Relaxed crystal structures

ZrCuBi (P63/mmc), relaxed in r2SCAN+rVV10:
{"group": "P6_3/mmc", "cell": {"a": 4.73, "c": 6.12}, "sites": [["Zr", "2a", 0, 0, 0], ["Cu", "2d", "1/3", "2/3", 0.75], ["Bi", "2c", "1/3", "2/3", 0.25]]}

ThCuBi (P63/mmc), relaxed in r2SCAN+rVV10:
{"group": "P6_3/mmc", "cell": {"a": 4.432, "c": 8.567}, "sites": [["Th", "2a", 0, 0, 0], ["Cu", "2d", "1/3", "2/3", 0.75], ["Bi", "2c", "1/3", "2/3", 0.25]]}

ThAuBi (P-6m2), relaxed in r2SCAN+rVV10:
{"group": "P-6m2", "cell": {"a": 4.775, "c": 4.019}, "sites": [["Th", "1a", 0, 0, 0], ["Au", "1d", "1/3", "2/3", 0.5], ["Bi", "1f", "2/3", "1/3", 0.5]]}

YHgBi (P4/nmm), relaxed in r2SCAN+rVV10:
{"group": "P4/nmm", "origin": 2, "cell": {"a": 4.385, "c": 8.789}, "sites": [["Hg", "2a", 0.75, 0.25, 0], ["Y", "2c", 0.25, 0.25, 0.3075], ["Bi", "2c", 0.25, 0.25, 0.668]]}

RhAuBi4 (P4/mmm), relaxed in r2SCAN:
{"group": "P4/mmm", "cell": {"a": 4.818, "c": 6.922}, "sites": [["Rh", "1a", 0, 0, 0], ["Au", "1d", 0.5, 0.5, 0.5], ["Bi", "4i", 0, 0.5, 0.2355]]}

PtBi2 (Fm-3m), relaxed in r2SCAN:
{"group": "Fm-3m", "cell": {"a": 6.813}, "sites": [["Pt", "4a", 0, 0, 0], ["Bi", "8c", 0.25, 0.25, 0.25]]}

AuPbBi (P4/nmm), relaxed in r2SCAN:
{"group": "P4/nmm", "origin": 2, "cell": {"a": 4.932, "c": 7.045}, "sites": [["Pb", "2a", 0.75, 0.25, 0], ["Bi", "2b", 0.75, 0.25, 0.5], ["Au", "2c", 0.25, 0.25, 0.2516]]}
